Relaxed structures: Fm-3m SrCl2(111) on P63/mmc WS2(0001)

4 cells of SrCl2(111) on 9 of WS2(0001), with [1-10] along [11-20]; the film is strained by −3.5% and −3.5% in the plane and +4.9% along its normal. The learned potential PET-MAD placed the film on the substrate, for up to three pairs of terminations. DFT then relaxed up to 6 Å on each side of the interface, with the rest of the substrate held and the rest of the film rigid, and the same atoms of each slab alone.

The interface (40 Cl, 72 S, 20 Sr and 36 W atoms), relaxed in r2SCAN+rVV10:
168
Lattice="9.5022 0 0 -4.7511 8.2292 0 0 0 57.6" pbc="T T F"
S 1.585 0.913 6.773
S 4.752 0.913 6.773
S 7.92 0.913 6.773
S 0.001 3.656 6.773
S 3.169 3.656 6.773
S 6.336 3.656 6.773
S -1.583 6.399 6.773
S 1.585 6.399 6.773
S 4.752 6.399 6.773
W -0.001 1.827 8.335
W 3.167 1.827 8.335
W 6.334 1.827 8.335
W -1.584 4.57 8.335
W 1.583 4.57 8.335
W 4.751 4.57 8.335
W -3.168 7.314 8.335
W 0 7.314 8.335
W 3.167 7.314 8.335
S 1.584 0.914 9.897
S 4.751 0.914 9.897
S 7.919 0.914 9.897
S 0 3.657 9.897
S 3.168 3.657 9.897
S 6.335 3.657 9.897
S -1.584 6.4 9.897
S 1.584 6.4 9.897
S 4.751 6.4 9.897
S 0 1.829 12.95
S 3.167 1.829 12.95
S 6.335 1.829 12.95
S -1.584 4.572 12.95
S 1.584 4.572 12.95
S 4.751 4.572 12.95
S -3.167 7.315 12.95
S 0 7.315 12.95
S 3.167 7.315 12.95
W 1.584 0.914 14.511
W 4.751 0.914 14.511
W 7.918 0.914 14.511
W 0 3.657 14.511
W 3.167 3.657 14.511
W 6.335 3.657 14.511
W -1.584 6.401 14.511
W 1.584 6.401 14.511
W 4.751 6.401 14.511
S 0 1.829 16.073
S 3.167 1.829 16.073
S 6.335 1.829 16.073
S -1.584 4.572 16.073
S 1.584 4.572 16.073
S 4.751 4.572 16.073
S -3.167 7.315 16.073
S 0 7.315 16.073
S 3.167 7.315 16.073
S 1.584 0.914 19.159
S 4.751 0.914 19.159
S 7.918 0.914 19.159
S 0 3.657 19.159
S 3.167 3.657 19.159
S 6.335 3.657 19.159
S -1.584 6.401 19.159
S 1.584 6.401 19.159
S 4.751 6.401 19.159
W 0 1.829 20.721
W 3.167 1.829 20.721
W 6.335 1.829 20.721
W -1.584 4.572 20.721
W 1.584 4.572 20.721
W 4.751 4.572 20.721
W -3.167 7.315 20.721
W 0 7.315 20.721
W 3.167 7.315 20.721
S 1.584 0.914 22.283
S 4.751 0.914 22.283
S 7.918 0.914 22.283
S 0 3.657 22.283
S 3.167 3.657 22.283
S 6.335 3.657 22.283
S -1.584 6.401 22.283
S 1.584 6.401 22.283
S 4.751 6.401 22.283
S 0.007 1.825 25.321
S 3.169 1.832 25.348
S 6.325 1.826 25.328
S -1.585 4.582 25.325
S 1.594 4.58 25.34
S 4.746 4.578 25.345
S -3.168 7.314 25.345
S 0.002 7.316 25.348
S 3.168 7.307 25.343
W 1.583 0.915 26.905
W 4.751 0.915 26.911
W 7.918 0.917 26.886
W 0 3.658 26.881
W 3.167 3.658 26.915
W 6.337 3.658 26.89
W -1.584 6.401 26.909
W 1.584 6.402 26.916
W 4.752 6.401 26.917
S -0.01 1.84 28.439
S 6.347 1.836 28.45
S -1.578 4.56 28.445
S 3.163 1.829 28.475
S 1.568 4.564 28.467
S 4.762 4.567 28.475
S -3.166 7.321 28.479
S -0.004 7.317 28.477
S 3.169 7.333 28.469
Cl 5.306 1.38 31.638
Cl -1.802 5.535 31.646
Cl 2.956 5.505 31.594
Cl 0.601 1.372 31.661
Sr 2.955 0.021 32.808
Sr 7.704 0.014 32.782
Sr 0.58 4.137 32.778
Sr 5.321 4.141 32.78
Cl 2.954 2.781 33.882
Cl 7.701 2.765 33.853
Cl 0.592 6.869 33.879
Cl 5.315 6.869 33.884
Cl 2.955 0.018 35.872
Cl 7.703 0.025 35.876
Cl 0.572 4.13 35.875
Cl 5.334 4.128 35.878
Sr 2.953 2.762 36.985
Sr 7.705 2.762 36.985
Sr 0.578 6.876 36.985
Sr 5.329 6.876 36.985
Cl 0.578 1.39 38.082
Cl 5.329 1.39 38.082
Cl -1.798 5.505 38.082
Cl 2.953 5.505 38.082
Cl 2.954 2.761 40.107
Cl 7.705 2.761 40.107
Cl 0.578 6.876 40.107
Cl 5.329 6.876 40.107
Sr 0.578 1.39 41.203
Sr 5.329 1.39 41.203
Sr -1.798 5.505 41.203
Sr 2.953 5.505 41.203
Cl 2.953 0.019 42.3
Cl 7.704 0.019 42.3
Cl 0.578 4.133 42.3
Cl 5.329 4.133 42.3
Cl 0.578 1.39 44.325
Cl 5.329 1.39 44.325
Cl -1.797 5.505 44.325
Cl 2.954 5.505 44.325
Sr 2.953 0.019 45.422
Sr 7.705 0.019 45.422
Sr 0.578 4.133 45.422
Sr 5.329 4.133 45.422
Cl 2.954 2.762 46.519
Cl 7.705 2.762 46.519
Cl 0.578 6.877 46.519
Cl 5.329 6.877 46.519
Cl 2.953 0.018 48.52
Cl 7.704 0.018 48.52
Cl 0.577 4.133 48.52
Cl 5.328 4.133 48.52
Sr 2.951 2.76 49.624
Sr 7.702 2.76 49.624
Sr 0.576 6.875 49.624
Sr 5.327 6.875 49.624
Cl 0.578 1.391 50.827
Cl 5.329 1.391 50.827
Cl -1.798 5.505 50.827
Cl 2.953 5.505 50.827

The strained slab of Fm-3m SrCl2(111) alone (40 Cl and 20 Sr atoms), relaxed in r2SCAN+rVV10:
60
Lattice="9.5022 0 0 -4.7511 8.2292 0 0 0 33.6" pbc="T T F"
Cl 0.578 1.388 7.175
Cl 5.33 1.388 7.175
Cl -1.797 5.503 7.175
Cl 2.954 5.503 7.175
Sr 2.953 0.018 8.381
Sr 7.704 0.018 8.381
Sr 0.577 4.133 8.381
Sr 5.328 4.133 8.381
Cl 2.953 2.761 9.481
Cl 7.704 2.761 9.481
Cl 0.577 6.876 9.481
Cl 5.328 6.876 9.481
Cl 2.953 0.018 11.487
Cl 7.704 0.018 11.487
Cl 0.578 4.133 11.487
Cl 5.329 4.133 11.487
Sr 2.953 2.762 12.584
Sr 7.705 2.762 12.584
Sr 0.578 6.876 12.584
Sr 5.329 6.876 12.584
Cl 0.578 1.39 13.68
Cl 5.329 1.39 13.68
Cl -1.798 5.505 13.68
Cl 2.953 5.505 13.68
Cl 2.954 2.761 15.705
Cl 7.705 2.761 15.705
Cl 0.578 6.876 15.705
Cl 5.329 6.876 15.705
Sr 0.578 1.39 16.802
Sr 5.329 1.39 16.802
Sr -1.798 5.505 16.802
Sr 2.953 5.505 16.802
Cl 2.953 0.019 17.898
Cl 7.704 0.019 17.898
Cl 0.578 4.133 17.898
Cl 5.329 4.133 17.898
Cl 0.578 1.39 19.923
Cl 5.329 1.39 19.923
Cl -1.797 5.505 19.923
Cl 2.954 5.505 19.923
Sr 2.953 0.019 21.02
Sr 7.705 0.019 21.02
Sr 0.578 4.133 21.02
Sr 5.329 4.133 21.02
Cl 2.954 2.762 22.117
Cl 7.705 2.762 22.117
Cl 0.578 6.877 22.117
Cl 5.329 6.877 22.117
Cl 2.953 0.018 24.118
Cl 7.704 0.018 24.118
Cl 0.577 4.133 24.118
Cl 5.328 4.133 24.118
Sr 2.951 2.76 25.222
Sr 7.702 2.76 25.222
Sr 0.576 6.875 25.222
Sr 5.327 6.875 25.222
Cl 0.578 1.391 26.425
Cl 5.329 1.391 26.425
Cl -1.798 5.505 26.425
Cl 2.953 5.505 26.425
